Relaxed crystal structures

PtPb (P63/mmc), relaxed in LDA:
{"group": "P6_3/mmc", "cell": {"a": 4.257, "c": 5.44}, "sites": [["Pt", "2a", 0, 0, 0], ["Pb", "2c", "1/3", "2/3", 0.25]]}

PtIn (C2/m), relaxed in r2SCAN:
{"group": "C2/m", "cell": {"a": 13.719, "b": 4.437, "c": 7.668, "beta": 126.11}, "sites": [["Pt", "2a", 0, 0, 0], ["Pt", "4i", 0.1089, 0, 0.7762], ["Pt", "4i", 0.2599, 0, 0.2589], ["In", "2d", 0, 0.5, 0.5], ["In", "4i", 0.1484, 0, 0.4528], ["In", "4i", 0.3712, 0, -0.0148]]}
